Relaxed surfaces of Ni2Si3 (P63/mmc)

Miller indices refer to the conventional cell with roughly a = 3.7 Å, c = 11.0 Å. A slab's termination, or an adsorbate's site, needn't be the most stable one. Unless it was free, the lattice is the bulk crystal's, which may come from another functional.

A (0001) slab (4 Ni and 6 Si atoms), relaxed in RPBE:
10
Lattice="3.7093 0 0 -1.8546 3.2123 0 0 0 23.815" pbc="T T F"
Si 1.855 1.071 7.239
Ni 0 2.142 7.876
Si 0 0 9.065
Ni 0 2.142 10.297
Si 1.855 1.071 11.186
Si 0 2.142 12.629
Ni 1.855 1.071 13.518
Si 0 0 14.75
Ni 1.855 1.071 15.939
Si 0 2.142 16.576

A (0001) slab with H added as an adsorbate (1 H, 12 Ni and 18 Si atoms), relaxed in RPBE with the first 15 atoms held:
31
Lattice="0 6.4246 0 -5.5639 3.2123 0 0 0 23.815" pbc="T T F"
Si -1.855 1.071 5.989
Si -3.709 4.283 5.989
Si 0 4.283 5.989
Ni -3.709 2.142 6.626
Ni 0 2.142 6.626
Ni -1.855 5.354 6.626
Si 0 0 7.815
Si -1.855 3.212 7.815
Si -3.709 6.425 7.815
Ni -3.709 2.142 9.047
Ni 0 2.142 9.047
Ni -1.855 5.354 9.047
Si -1.855 1.071 9.936
Si -3.709 4.283 9.936
Si 0 4.283 9.936
Si -3.709 2.142 11.363
Si 0 2.142 11.399
Si -1.855 5.354 11.363
Ni -3.688 4.271 12.264
Ni 0 4.308 12.264
Ni -1.876 7.483 12.264
Si -1.874 3.224 13.455
Si -3.69 6.436 13.455
Si 0 6.402 13.455
Ni -1.712 1.153 14.705
Ni 0 4.118 14.705
Ni -3.852 4.366 14.705
Si -3.709 2.142 15.266
Si -1.855 5.354 15.266
Si 0 2.142 15.923
H 0 2.142 17.434

A (0001) slab with H added as an adsorbate (1 H, 12 Ni and 18 Si atoms), relaxed in RPBE with the first 15 atoms held:
31
Lattice="0 6.4246 0 -5.5639 3.2123 0 0 0 23.815" pbc="T T F"
Si -1.855 1.071 5.989
Si -3.709 4.283 5.989
Si 0 4.283 5.989
Ni -3.709 2.142 6.626
Ni 0 2.142 6.626
Ni -1.855 5.354 6.626
Si 0 0 7.815
Si -1.855 3.212 7.815
Si -3.709 6.425 7.815
Ni -3.709 2.142 9.047
Ni 0 2.142 9.047
Ni -1.855 5.354 9.047
Si -1.855 1.071 9.936
Si -3.709 4.283 9.936
Si 0 4.283 9.936
Si -3.707 2.146 11.366
Si -1.858 5.35 11.366
Si -5.563 5.353 11.376
Ni -5.562 7.505 12.25
Ni -1.862 7.489 12.25
Ni -3.708 4.282 12.29
Si -1.847 3.208 13.433
Si -5.543 3.201 13.466
Si -3.69 6.412 13.466
Ni -5.507 7.464 14.661
Ni -1.799 7.462 14.661
Ni -3.664 4.257 14.75
Si -1.755 5.339 15.242
Si -3.647 8.487 15.242
Si -0.024 2.156 15.306
H -4.305 4.627 16.159

A (0001) slab (12 Ni and 18 Si atoms), relaxed in RPBE with the first 15 atoms held:
30
Lattice="0 6.4246 0 -5.5639 3.2123 0 0 0 23.815" pbc="T T F"
Si -1.855 1.071 5.989
Si -3.709 4.283 5.989
Si 0 4.283 5.989
Ni -3.709 2.142 6.626
Ni 0 2.142 6.626
Ni -1.855 5.354 6.626
Si 0 0 7.815
Si -1.855 3.212 7.815
Si -3.709 6.425 7.815
Ni -3.709 2.142 9.047
Ni 0 2.142 9.047
Ni -1.855 5.354 9.047
Si -1.855 1.071 9.936
Si -3.709 4.283 9.936
Si 0 4.283 9.936
Si -3.709 2.142 11.37
Si 0 2.142 11.37
Si -1.855 5.354 11.37
Ni -1.854 1.071 12.265
Ni -3.71 4.283 12.265
Ni 0 4.283 12.265
Si 0 0.001 13.493
Si -1.854 3.212 13.493
Si -3.71 6.424 13.493
Ni -1.854 1.071 14.687
Ni -3.709 4.283 14.687
Ni 0 4.283 14.687
Si -3.709 2.142 15.325
Si 0 2.142 15.324
Si -1.855 5.354 15.325

A (0001) slab with CO added as an adsorbate (1 C, 12 Ni, 1 O and 18 Si atoms), relaxed in RPBE with the first 15 atoms held:
32
Lattice="0 6.4246 0 -5.5639 3.2123 0 0 0 23.815" pbc="T T F"
Si -1.855 1.071 5.989
Si -3.709 4.283 5.989
Si 0 4.283 5.989
Ni -3.709 2.142 6.626
Ni 0 2.142 6.626
Ni -1.855 5.354 6.626
Si 0 0 7.815
Si -1.855 3.212 7.815
Si -3.709 6.425 7.815
Ni -3.709 2.142 9.047
Ni 0 2.142 9.047
Ni -1.855 5.354 9.047
Si -1.855 1.071 9.936
Si -3.709 4.283 9.936
Si 0 4.283 9.936
Si -3.71 2.142 11.37
Si -0.001 2.142 11.371
Si -1.855 5.354 11.37
Ni -1.855 1.071 12.264
Ni -3.71 4.284 12.263
Ni 0 4.283 12.264
Si -1.869 3.22 13.472
Si -3.697 6.432 13.474
Si -0.001 6.41 13.474
Ni -1.822 1.091 14.694
Ni -0.001 4.244 14.694
Ni -3.743 4.303 14.693
Si -3.711 2.142 15.275
Si -1.856 5.355 15.275
Si 0 2.142 15.567
C -5.558 5.35 17.436
O -5.551 5.347 18.595

A (0001) slab with CO added as an adsorbate (1 C, 12 Ni, 1 O and 18 Si atoms), relaxed in RPBE with the first 15 atoms held:
32
Lattice="0 6.4246 0 -5.5639 3.2123 0 0 0 23.815" pbc="T T F"
Si -1.855 1.071 5.989
Si -3.709 4.283 5.989
Si 0 4.283 5.989
Ni -3.709 2.142 6.626
Ni 0 2.142 6.626
Ni -1.855 5.354 6.626
Si 0 0 7.815
Si -1.855 3.212 7.815
Si -3.709 6.425 7.815
Ni -3.709 2.142 9.047
Ni 0 2.142 9.047
Ni -1.855 5.354 9.047
Si -1.855 1.071 9.936
Si -3.709 4.283 9.936
Si 0 4.283 9.936
Si -3.701 2.148 11.362
Si 0 2.142 11.392
Si -1.857 5.343 11.362
Ni -3.708 4.282 12.293
Ni -5.546 7.518 12.252
Ni -1.864 7.469 12.252
Si -1.863 3.217 13.383
Si -5.548 3.252 13.514
Si -3.735 6.391 13.511
Ni -1.801 1.118 14.662
Ni -0.014 4.21 14.662
Ni -3.757 4.312 14.829
Si -1.806 5.392 15.211
Si -3.719 8.507 15.209
Si -0.181 2.244 15.705
C -4.347 4.664 16.716
O -3.91 4.428 17.799

A (0001) slab (12 Ni and 18 Si atoms), relaxed in RPBE with the first 15 atoms held:
30
Lattice="0 6.4246 0 -5.5639 3.2123 0 0 0 23.815" pbc="T T F"
Si -1.855 1.071 5.989
Si -3.709 4.283 5.989
Si 0 4.283 5.989
Ni -3.709 2.142 6.626
Ni 0 2.142 6.626
Ni -1.855 5.354 6.626
Si 0 0 7.815
Si -1.855 3.212 7.815
Si -3.709 6.425 7.815
Ni -3.709 2.142 9.047
Ni 0 2.142 9.047
Ni -1.855 5.354 9.047
Si -1.855 1.071 9.936
Si -3.709 4.283 9.936
Si 0 4.283 9.936
Si 0 2.122 11.371
Si -3.726 2.151 11.371
Si -1.838 5.363 11.37
Ni 0 4.212 12.272
Ni -3.648 4.318 12.27
Ni -1.916 7.53 12.269
Si 0 -0.001 13.091
Si -1.854 3.212 13.507
Si -3.711 6.425 13.512
Ni -1.558 0.899 14.729
Ni -4.01 4.11 14.731
Ni 0 4.626 14.733
Si -3.411 1.971 15.324
Si -0.002 2.482 15.325
Si -2.153 5.181 15.32
